Relaxed surfaces of TbPt4Ag (Cmmm)

Miller indices refer to the conventional cell with roughly a = 5.3 Å, b = 9.2 Å, c = 4.5 Å. A slab's termination, or an adsorbate's site, needn't be the most stable one. Unless it was free, the lattice is the bulk crystal's, which may come from another functional.

A (001) slab (2 Ag, 8 Pt and 2 Tb atoms), relaxed in RPBE with the first 6 atoms held:
12
Lattice="5.3864 0 0 -2.6932 4.722 0 0 0 22.2608" pbc="T T F"
Ag 2.693 0 6.367
Pt -1.347 2.361 6.501
Pt 1.347 2.361 6.501
Tb 0 0 8.734
Pt 2.693 1.758 8.734
Pt 0 2.964 8.734
Pt -1.347 2.361 11.003
Pt 1.347 2.361 11.003
Ag 2.693 0 11.059
Tb 0 0 12.842
Pt 2.693 1.971 13.362
Pt 0 2.751 13.362

A (001) slab with S added as an adsorbate (6 Ag, 24 Pt, 1 S and 6 Tb atoms), relaxed in RPBE with the first 18 atoms held:
37
Lattice="-8.0795 4.722 0 -8.0795 -4.722 0 0 0 22.2608" pbc="T T F"
Ag -13.466 0 6.367
Ag -8.08 0 6.367
Ag -2.693 0 6.367
Pt -9.426 -2.361 6.501
Pt -6.733 -2.361 6.501
Pt -4.04 -2.361 6.501
Pt -9.426 2.361 6.501
Pt -6.733 2.361 6.501
Pt -4.04 2.361 6.501
Pt -10.773 -2.964 8.734
Pt -5.386 -2.964 8.734
Pt -8.08 -1.758 8.734
Tb -10.773 0 8.734
Tb -5.386 0 8.734
Tb 0 0 8.734
Pt -8.08 1.758 8.734
Pt -10.773 2.964 8.734
Pt -5.386 2.964 8.734
Pt -6.787 -2.444 11.004
Pt -9.494 -2.196 10.997
Pt -4.108 -2.24 11.011
Ag -2.521 0.01 11.023
Pt -9.5 2.227 10.982
Pt -4.1 2.268 10.985
Pt -6.798 2.495 10.986
Ag -13.34 0.016 11.078
Ag -7.932 0.024 11.052
Tb -5.3 -0.032 12.834
Tb -10.692 -0.022 12.879
Tb -8.017 -4.651 13.018
Pt -10.851 -2.882 13.295
Pt -8.136 -1.732 13.322
Pt -8.104 1.97 13.326
Pt -5.429 2.741 13.337
Pt -10.741 2.798 13.315
Pt -5.281 -2.837 13.431
S -7.016 -2.979 14.971

A (001) slab with S added as an adsorbate (6 Ag, 24 Pt, 1 S and 6 Tb atoms), relaxed in RPBE with the first 18 atoms held:
37
Lattice="-8.0795 4.722 0 -8.0795 -4.722 0 0 0 22.2608" pbc="T T F"
Ag -13.466 0 6.367
Ag -8.08 0 6.367
Ag -2.693 0 6.367
Pt -9.426 -2.361 6.501
Pt -6.733 -2.361 6.501
Pt -4.04 -2.361 6.501
Pt -9.426 2.361 6.501
Pt -6.733 2.361 6.501
Pt -4.04 2.361 6.501
Pt -10.773 -2.964 8.734
Pt -5.386 -2.964 8.734
Pt -8.08 -1.758 8.734
Tb -10.773 0 8.734
Tb -5.386 0 8.734
Tb 0 0 8.734
Pt -8.08 1.758 8.734
Pt -10.773 2.964 8.734
Pt -5.386 2.964 8.734
Pt -6.733 -2.361 11.011
Pt -12.112 -2.342 10.99
Pt -9.435 -2.329 11.009
Ag -13.483 -0.015 11.03
Ag -8.062 0.015 11.03
Pt -12.11 2.329 11.009
Pt -9.434 2.342 10.99
Pt -6.733 2.361 10.992
Ag -2.693 0 11.051
Tb -10.773 0 12.846
Tb -8.001 -4.546 13.049
Tb -5.465 -0.176 13.049
Pt -5.281 -3.071 13.323
Pt -10.837 -2.858 13.314
Pt -8.185 -1.651 13.323
Pt -8.066 2.071 13.343
Pt -5.4 2.651 13.343
Pt -10.708 2.858 13.314
S -6.733 -2.361 14.998

A (001) slab (6 Ag, 24 Pt and 6 Tb atoms), relaxed in RPBE with the first 18 atoms held:
36
Lattice="-8.0795 4.722 0 -8.0795 -4.722 0 0 0 22.2608" pbc="T T F"
Ag -13.466 0 6.367
Ag -8.08 0 6.367
Ag -2.693 0 6.367
Pt -9.426 -2.361 6.501
Pt -6.733 -2.361 6.501
Pt -4.04 -2.361 6.501
Pt -9.426 2.361 6.501
Pt -6.733 2.361 6.501
Pt -4.04 2.361 6.501
Pt -10.773 -2.964 8.734
Pt -5.386 -2.964 8.734
Pt -8.08 -1.758 8.734
Tb -10.773 0 8.734
Tb -5.386 0 8.734
Tb 0 0 8.734
Pt -8.08 1.758 8.734
Pt -10.773 2.964 8.734
Pt -5.386 2.964 8.734
Pt -6.793 -2.484 10.997
Pt -9.486 -2.238 10.997
Pt -4.1 -2.236 10.997
Pt -9.487 2.236 10.997
Pt -4.1 2.238 10.997
Pt -6.794 2.486 10.997
Ag -13.308 0.001 11.057
Ag -7.921 0.001 11.057
Ag -2.536 0 11.055
Tb -16.078 0.003 12.855
Tb -10.69 -0.001 12.855
Tb -5.303 0 12.855
Pt -10.792 -2.765 13.349
Pt -5.405 -2.763 13.349
Pt -8.099 -1.956 13.349
Pt -8.098 1.962 13.349
Pt -10.791 2.763 13.348
Pt -5.406 2.763 13.348
